Relaxed surfaces of SiIn4SeTe3 (Pa-3)

Miller indices refer to the conventional cell with roughly a = 12.9 Å. A slab's termination, or an adsorbate's site, needn't be the most stable one. Unless it was free, the lattice is the bulk crystal's, which may come from another functional.

A (100) slab (32 In, 8 Se, 8 Si and 24 Te atoms), relaxed in r2SCAN+rVV10 with the first 24 atoms held:
72
Lattice="12.9269 0 0 0 12.9269 0 0 0 26.0056" pbc="T T F"
Te 12.07 3.444 10.802
Te 7.321 9.907 10.802
Si 7.771 5.156 11.695
Si 11.619 11.619 11.695
Se 5.471 0.992 12.01
Se 0.992 7.456 12.01
Te 3.02 4.263 12.146
Te 3.444 10.726 12.146
In 2.871 0.631 12.309
In 3.592 7.094 12.309
In 5.769 3.592 12.372
In 0.694 10.056 12.372
In 12.233 2.871 13.633
In 7.158 9.335 13.633
In 9.335 5.833 13.697
In 10.056 12.296 13.697
Te 9.483 2.201 13.86
Te 9.907 8.664 13.86
Se 11.934 5.471 13.995
Se 7.456 11.934 13.995
Si 1.308 1.308 14.31
Si 5.156 7.771 14.31
Te 5.606 3.02 15.204
Te 0.857 9.483 15.204
In 9.055 0.538 6.856
Te 9.435 4.439 7.027
Te 9.848 10.144 7.331
Se 11.892 0.79 7.378
Se 7.001 7.329 7.519
In 11.932 3.341 7.635
Si 4.928 11.731 7.566
In 9.557 7.261 7.761
In 6.932 10.057 7.755
Te 5.614 3.235 8.32
Te 0.821 9.755 8.413
Si 0.74 4.629 9.022
In 3.513 10.265 9.243
In 5.864 0.489 9.376
In 3.048 3.507 9.41
In 0.519 7.225 9.445
Te 2.235 0.74 9.554
Te 4.08 7.361 9.583
In 8.311 3.599 9.657
Te 8.734 0.842 9.912
In 12.337 0.611 10.004
In 6.818 7.131 10.218
In 10.172 10.033 10.227
Te 10.634 7.212 10.326
Te 2.293 5.715 15.68
In 2.754 2.894 15.779
In 6.109 5.796 15.788
In 0.59 12.316 16.002
Te 4.193 12.085 16.094
In 4.616 9.328 16.349
Te 8.847 5.566 16.423
Te 10.692 12.187 16.452
In 12.408 5.702 16.561
In 9.879 9.42 16.596
In 7.063 12.438 16.63
In 9.414 2.662 16.763
Si 12.187 8.298 16.983
Te 12.106 3.172 17.592
Te 7.313 9.692 17.686
In 3.37 5.666 18.244
In 5.995 2.87 18.25
Si 7.999 1.196 18.44
In 0.995 9.586 18.371
Se 5.926 5.598 18.487
Se 1.035 12.137 18.628
Te 3.079 2.782 18.674
Te 3.492 8.488 18.978
In 3.872 12.389 19.15

A (111) slab (64 In, 16 Se, 16 Si and 48 Te atoms), relaxed in r2SCAN+rVV10 with the first 66 atoms held:
144
Lattice="18.2814 0 0 9.1407 15.8322 0 0 0 29.311" pbc="T T F"
Si 20.131 6.345 11.679
Si 13.711 11.058 11.679
Si 21.003 14.261 11.679
In 18.237 8.163 11.817
In 20.376 11.712 11.817
In 16.232 11.79 11.817
Te 15.873 0.722 12.136
Te 1.829 1.725 12.136
Te 9.72 13.386 12.136
In 7.556 3.281 12.545
In 11.662 4.903 12.545
In 8.204 7.648 12.545
In 22.25 7.569 12.544
In 13.711 8.611 12.544
In 18.883 15.485 12.544
In 15.805 4.929 12.618
In 24.391 11.223 12.618
In 14.648 15.512 12.618
Se 18.281 10.555 12.937
Si 9.141 5.277 13.189
In 19.821 4.337 13.346
In 12.127 12.331 13.346
In 22.897 14.997 13.346
In 0 0 13.527
Te 16.119 7.541 13.688
Te 21.973 10.189 13.688
Te 16.752 13.934 13.688
Se 5.974 1.828 14.083
Se 13.711 4.259 14.083
Se 7.737 9.744 14.083
Te 10.02 1.605 14.633
Te 5.52 6.353 14.633
Te 11.882 7.875 14.633
Te 17.402 3.673 14.678
Te 24.681 13.235 14.678
Te 12.761 14.757 14.678
Se 13.711 1.018 15.229
Se 3.167 3.449 15.229
Se 10.544 11.365 15.229
Te 19.811 7.175 15.623
Te 14.59 10.92 15.623
Te 20.444 13.569 15.623
In 9.141 5.277 15.784
In 7.601 0.941 15.965
In 13.666 6.113 15.965
In 6.155 8.779 15.965
Si 0 0 16.122
Se 18.281 10.555 16.375
In 11.617 0.348 16.693
In 3.634 5.598 16.693
In 12.172 9.887 16.693
In 15.76 0.374 16.766
In 1.584 1.996 16.766
In 17.68 5.625 16.767
In 22.852 12.499 16.767
In 10.077 13.462 16.766
In 14.313 13.541 16.767
Te 7.312 3.553 17.175
Te 11.549 4.556 17.175
Te 8.562 7.724 17.175
In 20.331 9.32 17.494
In 16.187 9.398 17.494
In 18.326 12.947 17.494
Si 15.56 6.848 17.632
Si 22.852 10.051 17.632
Si 16.432 14.765 17.632
Te 19.03 7.079 7.159
Te 14.897 11.644 7.159
Te 20.917 12.941 7.159
Se 10.466 0.896 7.597
Se 4.683 6.321 7.597
Se 12.273 8.616 7.597
Te 14.378 0.321 8.12
Te 2.23 3.22 8.12
Te 10.814 12.291 8.12
In 18.281 10.555 8.556
Se 0 0 8.772
In 17.118 6.224 8.861
In 22.614 11.713 8.861
In 15.112 13.728 8.861
In 9.953 2.871 9.143
In 6.651 5.777 9.143
In 20.888 5.942 9.099
In 10.819 7.184 9.143
In 12.983 10.604 9.099
In 20.973 15.118 9.099
Te 16.306 8.816 9.74
Te 20.775 9.714 9.74
Te 17.763 13.135 9.74
Si 9.141 5.277 9.849
In 4.024 2.056 9.938
In 18.465 2.406 9.9
In 14.489 2.457 9.938
In 8.909 11.319 9.938
In 11.132 14.47 9.9
In 25.247 14.789 9.9
Si 16.482 4.101 10.228
Si 24.771 12.223 10.228
Si 13.592 15.34 10.228
Te 8.113 1.185 10.748
Te 13.199 6.434 10.748
Te 6.11 8.214 10.748
Te 12.016 2.376 11.207
Te 5.191 4.238 11.207
Te 10.216 9.218 11.207
Te 3.95 1.039 18.104
Te 15.406 2.901 18.104
Te 8.066 11.892 18.104
Te 19.309 4.093 18.563
Te 12.171 12.896 18.563
Te 23.364 14.676 18.563
Si 10.94 1.177 19.083
Si 4.689 5.769 19.083
Si 11.792 8.886 19.083
In 12.933 2.82 19.373
In 8.957 2.872 19.411
In 5.117 3.222 19.373
In 11.316 6.321 19.411
In 7.149 6.64 19.411
In 9.372 9.79 19.373
Si 0 0 19.462
Te 18.8 7.975 19.571
Te 15.788 11.396 19.571
Te 20.257 12.294 19.571
In 17.469 2.406 20.168
In 15.589 5.991 20.212
In 23.58 10.505 20.212
In 25.744 13.926 20.168
In 15.675 15.168 20.212
In 11.631 15.332 20.168
In 21.451 7.382 20.45
In 13.949 9.397 20.45
In 19.445 14.886 20.45
Se 9.141 5.277 20.539
In 18.281 10.555 20.755
Te 6.911 2.058 21.192
Te 13.044 4.956 21.192
Te 7.467 8.818 21.192
Se 16.956 4.382 21.714
Se 24.29 12.494 21.714
Se 13.598 14.789 21.714
Te 15.646 8.169 22.152
Te 21.666 9.465 22.152
Te 17.533 14.03 22.152

A (221) slab (96 In, 24 Se, 24 Si and 72 Te atoms), relaxed in r2SCAN+rVV10 with the first 80 atoms held:
216
Lattice="18.2814 0 0 9.1407 27.4222 0 0 0 27.3694" pbc="T T F"
Te 25.26 27.305 11.419
Si 9.141 8.524 11.505
Te 10.97 21.287 11.509
In 16.697 22.895 11.479
Te 2.162 6.21 11.641
In 10.725 10.621 11.581
Te 16.452 12.229 11.551
Si 18.281 24.992 11.555
Te 25.014 20.322 11.782
Se 10.544 3.983 11.861
In 20.758 9.014 11.96
In 6.62 9.059 12.023
Si 21.003 17.991 11.966
In 10.68 24.129 11.963
Te 11.882 0.462 12.238
Te 14.59 3.662 12.362
In 18.883 19.404 12.466
In 14.648 19.45 12.53
Te 9.72 17.273 12.645
In 14.313 6.495 12.749
Te 6.099 11.825 12.694
Se 22.852 24.255 12.692
Te 14.661 26.419 12.653
In 10.077 6.419 12.77
Te 10.091 13.108 12.794
Si 13.711 14.909 12.838
In 20.376 15.575 12.793
In 16.232 15.65 12.771
In 4.57 5.492 13.033
Te 13.132 10.242 13.142
Se 18.281 3.515 13.184
Si 16.432 7.908 13.249
In 6.155 1.694 13.273
In 9.141 20.005 13.317
Te 1.529 0.058 13.381
In 22.897 19.153 13.37
Se 15.115 21.916 13.354
Te 8.262 23.853 13.425
In 18.326 6.121 13.611
In 12.172 2.958 13.672
In 6.11 15.323 13.697
In 18.237 12.16 13.759
Te 19.16 21.851 13.945
Te 16.752 18.223 13.988
Se 12.308 23.788 14.015
In 22.807 26.551 13.999
Si 20.131 10.374 14.121
In 12.127 16.587 14.096
In 18.281 25.698 14.053
Te 5.149 8.04 14.228
Se 18.281 14.767 14.185
In 13.711 12.789 14.336
Si 4.57 3.373 14.532
In 2.049 2.631 14.598
In 16.187 2.706 14.577
Te 8.191 5.173 14.575
In 3.969 11.787 14.62
In 8.204 11.863 14.599
Te 8.562 1.008 14.725
Te 12.182 6.456 14.676
Te 12.761 19.284 14.717
Se 22.852 21.448 14.677
In 12.774 26.253 14.84
In 26.82 26.3 14.904
Te 21.973 14.619 15.008
Te 6.399 17.819 15.131
In 11.662 9.222 15.346
Si 15.56 0.291 15.403
In 15.805 9.267 15.41
In 16.742 21.574 15.407
Se 7.737 14.299 15.508
Te 20.69 25.382 15.587
Te 16.119 12.071 15.728
Te 20.111 6.052 15.818
In 7.556 7.661 15.788
Si 9.141 20.712 15.814
Si 9.141 9.757 15.864
Te 20.444 18.398 15.95
In 10.725 22.808 15.89
Te 16.452 24.417 15.86
In 10.12 11.885 7.012
Te 11.012 8.771 7.096
Si 18.963 23.585 7.067
Te 6.901 8.159 7.236
Te 11.327 21.647 7.233
Si 2.879 5.983 7.288
In 12.359 24.587 7.321
Se 19.559 18.974 7.472
Te 21.246 15.456 7.852
Se 5.804 12.536 8.098
Te 14.491 14.323 8.133
Te 23.567 18.862 8.063
Te 10.611 0.206 8.244
Si 13.704 2.757 8.201
Te 9.436 4.841 8.157
In 16.772 24.328 8.271
Te 20.798 25.073 8.269
Te 15.482 26.863 8.266
In 19.334 21.33 8.412
Se 15.683 9.945 8.496
Si 25.599 23.38 8.648
In 19.288 7.002 8.744
In 4.782 7.154 8.736
In 16.709 12.518 8.739
Se 9.124 18.823 8.75
In 13.155 9.34 8.762
In 2.494 3.958 8.864
Se 18.494 2.499 9.003
In 9.031 7.762 8.951
Te 10.689 15.194 9.032
In 16.029 3.72 9.123
In 19.086 14.075 9.063
In 23.862 21.496 9.126
In 13.076 20.858 9.21
In 9.186 21.533 9.177
Te 7.893 11.673 9.272
In 21.106 18.008 9.292
In 15.15 16.73 9.372
Te 16.665 6.392 9.482
Se 11.979 11.643 9.515
In 11.969 4.318 9.569
Te 14.41 23.321 9.625
In 7.389 3.635 9.71
Te 19.18 9.718 9.662
In 23.007 14.226 9.75
Si 11.077 25.514 9.723
In 0.359 0.127 10.136
Te 4.488 2.419 10.132
In 7.014 17.967 10.13
In 17.67 27.058 10.086
In 11.029 17.753 10.216
In 13.255 26.928 10.212
In 13.816 1.277 10.311
Si 13.542 18.555 10.307
Te 17.282 20.413 10.314
Se 4.57 9.327 10.361
Te 17.72 16.376 10.354
Te 12.707 7.086 10.467
In 12.801 14.003 10.515
Te 21.332 21.557 10.485
In 8.531 14.098 10.617
Te 6.382 5.906 10.913
In 16.71 9.363 11.02
In 24.996 24.384 11.036
Si 6.469 15.595 11.118
In 20.724 24.254 11.119
Te 20.718 13.172 11.247
Se 8.099 1.851 11.413
Se 10.183 16.43 15.956
Te 15.845 5.11 16.123
Si 11.812 2.686 16.251
In 19.853 8.918 16.349
In 20.708 21.319 16.334
In 24.98 21.45 16.25
Te 11.899 12.376 16.456
In 9.751 4.183 16.752
In 5.48 4.278 16.855
Te 5.575 11.196 16.902
Te 24.371 24.147 16.885
Te 18.843 1.905 17.015
Se 13.711 8.954 17.009
In 22.747 17.004 17.059
Te 10.14 25.291 17.056
Si 13.88 27.149 17.063
In 11.268 0.314 17.239
In 7.253 0.528 17.153
Te 13.793 15.863 17.238
In 17.922 18.155 17.233
In 14.167 18.775 17.158
In 9.752 18.645 17.283
In 13.556 4.056 17.62
Si 16.345 20.19 17.646
Te 17.383 8.563 17.707
In 10.893 14.646 17.659
Te 13.012 22.383 17.744
In 6.312 13.963 17.8
Se 6.303 6.639 17.854
Te 19.898 11.89 17.887
In 3.132 1.552 17.997
In 15.457 0.273 18.078
Te 10.388 6.609 18.098
In 20.534 14.561 18.247
In 18.236 24.17 18.192
In 21.842 24.207 18.243
In 14.346 24.845 18.159
Te 7.593 3.087 18.337
In 17.477 4.206 18.306
In 9.25 10.519 18.418
Se 18.069 15.782 18.367
In 15.788 14.323 18.506
In 19.854 5.764 18.631
In 5.127 8.942 18.607
In 13.5 11.127 18.634
In 17.275 11.28 18.625
Se 18.298 26.881 18.62
Si 20.104 22.323 18.721
Se 20.88 8.336 18.873
In 26.369 24.373 18.957
Te 7.671 18.075 19.125
Te 11.94 18.841 19.104
Te 24.905 20.631 19.101
In 10.65 21.376 19.098
Te 3.791 3.958 19.236
Te 8.846 13.44 19.212
Si 22.859 15.525 19.169
Se 12.477 5.746 19.271
Te 22.136 26.842 19.307
Te 15.317 2.826 19.517
Se 26.145 26.73 19.897
In 15.063 21.116 20.049
Te 11.38 10.122 20.133
Si 15.402 12.299 20.082
Te 16.095 24.057 20.137
Te 7.27 9.51 20.274
Si 8.459 22.119 20.302
In 8.162 6.397 20.358

A (311) slab (96 In, 24 Se, 24 Si and 72 Te atoms), relaxed in r2SCAN+rVV10 with the first 96 atoms held:
216
Lattice="18.2814 0 0 9.1407 30.3163 0 0 0 28.135" pbc="T T F"
Te 10.97 1.823 11.425
Te 15.54 27.126 11.509
In 21.312 23.22 11.614
Te 14.29 4.351 11.718
In 19.866 8.048 11.691
Te 16.119 14.389 11.741
Si 13.711 18.44 11.724
Se 9.141 23.958 11.666
In 18.281 29.954 11.786
Te 5.52 12.89 11.979
In 11.19 22.332 12.033
In 7.047 22.399 12.071
In 20.376 18.941 12.166
In 16.232 19.009 12.205
Te 21.902 28.451 12.258
In 16.697 2.976 12.547
Te 3.991 6.673 12.519
In 9.141 11.387 12.452
Si 13.711 22.901 12.513
Te 11.303 26.951 12.496
Se 18.281 17.383 12.571
In 6.11 18.121 12.623
Te 11.882 14.215 12.729
Te 7.312 9.201 12.813
In 13.666 12.025 13.02
Te 21.973 16.694 13.045
In 13.711 25.457 12.965
Se 15.115 0.955 13.17
Te 19.811 13.118 13.246
Se 7.737 16.113 13.17
In 2.521 4.388 13.346
Si 10.99 6.07 13.302
Te 15.24 8.105 13.329
Te 11.549 10.074 13.306
Te 9.72 20.241 13.269
Si 21.003 21.228 13.302
In 6.664 4.375 13.422
In 3.634 11.218 13.4
In 19.218 26.295 13.438
Te 0.879 0.489 13.539
In 17.68 11.206 13.478
In 23.453 26.364 13.478
In 10.68 3.501 13.764
In 12.127 18.726 13.802
Te 17.331 24.136 13.823
In 9.186 25.489 13.819
Se 13.711 30.002 13.768
Si 18.281 28.675 14.045
Si 18.281 4.397 14.09
In 9.096 7.584 14.316
Te 19.232 8.936 14.312
In 6.155 14.346 14.333
Se 4.57 3.071 14.367
In 25.883 29.572 14.371
Te 8.262 2.267 14.596
In 13.109 6.709 14.657
In 17.345 6.777 14.697
In 14.648 21.854 14.735
In 18.883 21.867 14.657
In 11.617 28.697 14.713
Si 15.56 11.845 14.834
Te 25.014 22.998 14.829
Te 21.323 24.967 14.806
Si 25.573 27.003 14.834
In 15.76 28.684 14.789
Te 8.562 12.832 14.866
Te 16.752 19.954 14.889
Se 12.308 1.801 14.965
Se 10.544 16.959 14.965
Te 14.59 16.378 15.09
In 22.897 21.047 15.115
In 4.57 7.616 15.17
Te 10.97 23.871 15.322
Te 6.399 18.858 15.406
In 12.172 14.951 15.512
Te 6.978 6.121 15.639
Si 4.57 10.172 15.622
Se 18.281 15.69 15.564
Te 14.29 26.4 15.616
In 19.866 30.096 15.588
In 9.141 21.685 15.683
Te 14.661 4.621 15.877
In 20.331 14.064 15.93
In 16.187 14.131 15.969
In 7.091 10.741 16.102
In 11.235 10.673 16.064
Te 12.761 20.183 16.156
In 18.281 3.119 16.349
Si 4.57 14.632 16.411
Te 20.444 18.683 16.394
In 16.697 25.024 16.444
Te 22.273 28.721 16.417
Se 9.141 9.114 16.469
In 15.251 9.853 16.521
Te 2.741 5.947 16.626
Te 16.452 0.933 16.71
Se 1.749 3.748 6.972
Se 12.694 18.611 6.987
Te 5.694 2.201 7.124
Se 9.507 2.096 7.613
In 2.974 1.717 7.83
Te 15.32 21.309 8.114
In 11.653 16.822 8.304
Si 14.014 0.661 8.401
In 7.653 0.54 8.487
In 11.408 0.336 8.61
Te 11.605 5.051 8.627
Te 13.188 14.58 8.668
Te 16.428 17.291 8.796
Te 21.206 22.578 8.787
Si 20.203 14.416 9.038
In 17.813 19.63 9.01
Te 18.492 28.65 9.084
In 19.08 4.329 9.317
Te 20.548 18.469 9.277
In 13.259 19.619 9.349
Te 10.949 21.378 9.314
Te 6.064 16.468 9.412
In 13.405 2.953 9.469
Te 10.084 8.801 9.537
In 22.614 20.425 9.531
Se 13.973 7.828 9.553
In 5.635 3.475 9.72
In 21.496 26.731 9.676
In 9.521 3.653 9.814
Te 17.254 2.172 9.855
Si 2.757 0.269 9.975
In 11.299 12.831 10.036
In 15.605 12.28 10.069
Si 8.729 12.416 10.06
In 19.92 12.161 10.314
In 18.384 15.839 10.314
In 8.986 19.631 10.343
Se 13.38 11.118 10.454
Te 10.109 17.058 10.545
Te 17.579 10.429 10.568
In 22.217 15.067 10.596
In 15.362 22.353 10.646
In 8.114 7.427 10.733
Te 3.047 2.767 10.838
In 15.814 6.639 10.826
In 11.859 6.89 10.825
In 7.954 14.865 10.751
Te 25.958 28.107 10.771
In 23.813 30.004 10.798
In 9.473 30.147 10.796
Si 7.454 4.897 10.934
Se 3.205 10.088 10.989
Si 6.495 20.099 10.974
Te 6.725 1.099 11.107
Se 19.561 25.149 11.074
Si 18.334 5.989 11.185
Te 23.728 24.641 11.197
In 13.824 29.281 11.234
In 13.758 15.868 11.288
Te 17.865 21.308 11.264
In 22.804 17.205 16.847
In 4.458 3.791 16.901
Te 12.835 8.431 16.938
Te 18.698 11.764 16.871
Te 2.416 1.658 17.028
Si 18.229 27.084 16.95
Se 17.002 7.923 17.061
Se 15.076 22.984 17.146
Si 11.787 12.973 17.162
Si 10.828 28.175 17.201
In 8.809 2.925 17.339
In 12.75 3.068 17.337
In 24.703 26.182 17.31
In 20.749 26.433 17.309
Te 15.234 30.305 17.297
Te 10.605 4.966 17.364
In 10.327 18.207 17.384
In 10.167 25.646 17.402
In 21.201 10.72 17.489
In 14.346 18.005 17.539
Te 8.173 16.014 17.59
Te 18.983 22.643 17.567
Se 23.183 21.954 17.681
In 9.296 13.441 17.792
In 18.179 17.234 17.822
In 16.643 20.911 17.821
In 6.983 20.242 18.099
Si 9.552 20.657 18.075
In 20.958 20.793 18.066
Si 6.384 2.487 18.16
Te 10.168 0.584 18.28
In 27.042 29.419 18.321
In 12.647 29.597 18.415
In 15.066 6.341 18.459
In 13.949 12.647 18.604
Te 8.198 24.271 18.598
Se 22.59 25.244 18.582
Te 12.217 16.604 18.723
In 23.158 30.119 18.666
Te 7.332 11.694 18.821
In 5.022 13.453 18.786
In 17.483 28.743 18.818
Te 16.015 14.603 18.858
Te 18.071 4.423 19.051
In 18.75 13.442 19.125
Si 16.36 18.656 19.097
Te 15.357 10.494 19.348
Te 20.135 15.781 19.339
In 16.014 2.42 19.525
Te 23.375 18.492 19.467
Te 24.958 28.022 19.508
In 1.488 2.216 19.648
Si 13.408 2.095 19.734
In 6.629 16.25 19.831
Te 21.243 11.763 20.021
In 6.167 1.039 20.305
Se 17.915 0.66 20.522
Te 3.447 0.555 21.011
Se 5.588 14.462 21.148
Se 16.533 29.324 21.163

A (302) slab (96 In, 24 Se, 24 Si and 72 Te atoms), relaxed in r2SCAN+rVV10 with the first 80 atoms held:
216
Lattice="12.9269 0 0 0 46.6087 0 0 0 25.0959" pbc="T T F"
In 7.158 4.432 10.615
In 12.233 27.736 10.615
In 3.592 7.031 10.755
In 2.871 30.335 10.755
In 0.631 0.777 10.871
In 9.27 11.062 10.904
In 5.833 24.082 10.871
In 10.121 34.367 10.904
Te 4.263 0.831 11.085
Te 2.201 24.135 11.085
Te 9.907 4.864 11.175
Te 9.483 28.168 11.175
Si 7.771 8.984 11.32
Si 11.619 32.288 11.32
Te 10.726 0.596 11.438
In 0.694 19.472 11.358
Te 8.664 23.9 11.438
In 5.769 42.777 11.358
In 7.094 0.378 11.471
Te 12.07 10.904 11.526
Te 3.444 20.156 11.541
In 12.296 23.682 11.471
Te 7.321 34.208 11.526
Te 3.02 43.46 11.541
Si 5.156 16.496 11.703
Si 11.619 21.149 11.662
Si 1.308 39.801 11.703
Si 7.771 44.453 11.662
Te 0.857 3.437 11.839
Te 9.907 17.489 11.824
Te 5.606 26.742 11.839
Te 9.483 40.794 11.824
Te 2.201 13.746 11.927
In 5.833 13.964 11.894
Te 4.263 37.05 11.927
In 0.631 37.268 11.894
Si 5.156 5.357 12.045
In 7.158 18.173 12.007
Si 1.308 28.662 12.045
In 12.233 41.477 12.007
Te 3.02 9.477 12.19
Te 3.444 32.782 12.19
Te 8.664 13.51 12.28
Te 10.726 36.815 12.28
In 3.657 3.279 12.461
In 12.296 13.564 12.494
In 2.806 26.583 12.461
In 7.094 36.868 12.494
In 9.335 7.31 12.61
In 10.056 30.615 12.61
In 5.769 9.909 12.751
In 0.694 33.214 12.751
Se 11.934 7.446 13.059
Se 7.456 30.75 13.059
In 10.121 2.807 13.169
In 2.871 22.421 13.248
Se 5.471 22.888 13.2
In 9.27 26.111 13.169
In 3.592 45.726 13.248
Se 0.992 46.192 13.2
Te 0.857 17.425 13.396
Te 5.606 40.73 13.396
Te 7.321 2.294 13.554
Te 12.07 25.598 13.554
In 10.056 20.602 13.703
In 9.335 43.906 13.703
In 3.657 16.912 13.782
Se 7.456 20.135 13.751
In 2.806 40.216 13.782
Se 11.934 43.44 13.751
Se 5.471 12.273 13.892
Se 0.992 35.578 13.892
In 12.233 9.81 14.2
In 7.158 33.114 14.2
In 2.871 12.409 14.341
In 3.592 35.713 14.341
In 5.833 6.155 14.457
In 10.121 16.44 14.49
In 0.631 29.46 14.457
In 9.27 39.744 14.49
In 0.946 2.067 7.267
Te 10.579 19.132 7.341
Te 7.76 23.258 7.298
Te 2.069 41.989 7.448
Te 8.765 42.422 7.428
Te 4.334 18.808 7.494
Si 1.298 11.215 7.624
Te 4.21 25.607 7.63
Si 8.1 15.742 7.738
Si 5.176 34.502 7.655
Te 10.987 46.002 7.708
Si 11.735 3.545 7.776
Te 3.208 14.802 7.824
Te 1.374 22.047 7.824
Te 8.783 31.958 7.841
Si 11.21 38.987 7.765
Te 4.925 45.327 7.821
Te 3.09 3.686 7.873
Te 7.468 5.523 7.908
In 0.272 19.615 7.871
Te 12.191 28.935 7.922
Te 3.21 38.068 7.853
In 6.151 42.954 7.892
In 9.413 29.375 7.958
In 10.326 5.683 8.095
Te 4.298 8.28 8.324
Te 10.583 8.383 8.269
Te 9.398 12.107 8.272
In 5.948 14.457 8.307
In 6.911 17.947 8.342
Te 10.029 35.472 8.304
In 0.463 37.74 8.329
In 12.403 41.194 8.321
Si 5.489 23.534 8.409
Te 2.272 31.79 8.359
Si 0.543 46.38 8.439
In 12.161 12.426 8.697
In 6.038 32.257 8.676
In 7.257 35.708 8.72
In 0.371 9.081 8.79
In 3.922 21.331 8.808
In 2.404 44.482 8.789
In 9.328 24.957 8.94
Si 8.312 27.324 8.94
In 10.157 1.907 9.021
In 6.863 7.961 9.147
In 5.72 27.445 9.113
In 0.787 4.554 9.215
In 12.665 31.394 9.165
Se 7.504 1.985 9.38
Se 11.957 25.283 9.357
In 2.761 12.29 9.484
Se 0.897 17.651 9.461
In 3.708 35.566 9.514
Se 5.526 40.957 9.451
In 3.526 16.99 9.63
In 2.925 40.282 9.622
In 9.409 44.126 9.566
Te 5.617 12.022 9.758
Te 0.846 35.315 9.784
In 9.368 14.936 9.877
In 10.103 19.952 9.939
Te 7.308 20.23 9.906
Se 5.377 29.983 9.905
In 9.982 38.371 9.979
Te 12.137 43.424 10.017
Se 11.995 14.714 10.093
Se 7.368 38.02 10.099
Se 0.995 6.938 10.229
Te 2.026 6.231 14.548
Te 4.415 29.549 14.538
Te 9.382 10.507 14.762
Te 10.01 33.789 14.753
Si 11.696 14.424 14.857
Te 10.726 29.152 14.936
Si 7.646 37.753 14.87
Te 8.666 5.912 15.013
Te 7.406 16.137 15.029
In 2.744 9.04 15.072
In 5.863 24.627 15.144
Te 3.067 25.378 15.143
In 3.722 32.341 15.082
In 0.587 1.335 15.153
Te 3.372 2.05 15.153
Si 11.674 3.205 15.206
In 12.171 5.804 15.203
Si 7.705 26.494 15.198
In 7.177 29.074 15.195
Te 11.893 39.105 15.313
Si 5.103 45.077 15.335
Te 5.596 8.788 15.412
Si 1.37 21.825 15.353
Te 0.857 32.103 15.403
In 0.664 19.277 15.584
In 12.503 41.759 15.589
In 5.981 42.576 15.609
Te 4.382 18.969 15.706
In 6.969 0.321 15.789
Te 3.452 14.879 15.846
Te 9.754 22.597 15.846
Te 3 38.147 15.82
Te 9.618 45.924 15.763
Si 1.131 10.932 15.869
Te 10.779 18.909 15.867
In 12.392 23.607 15.854
Si 5.336 34.241 15.853
Te 8.819 42.197 15.89
In 0.748 15.653 15.995
In 5.663 38.966 16.054
In 3.412 4.582 16.205
In 10.094 12.956 16.226
In 3.041 27.885 16.207
In 9.743 31.478 16.208
In 9.64 8.226 16.255
In 9.071 36.135 16.266
Te 2.233 41.968 16.276
In 7.441 19.03 16.416
In 3.704 21.632 16.422
In 2.759 44.815 16.423
In 9.744 2.134 16.544
In 9.612 25.376 16.547
Se 5.669 5.161 16.924
Se 0.811 28.546 16.948
Te 0.531 46.082 17.273
Te 11.951 7.504 17.447
Te 5.894 22.911 17.367
Te 7.453 30.779 17.435
Se 0.965 17.625 17.64
Se 5.485 40.992 17.597
Se 7.532 1.995 17.713
In 6.789 14.887 17.723
Se 11.853 25.4 17.677
In 3.872 17.132 18.201
Se 8.767 13.078 18.263
In 12.342 37.799 18.255
Se 10.242 36.076 18.41
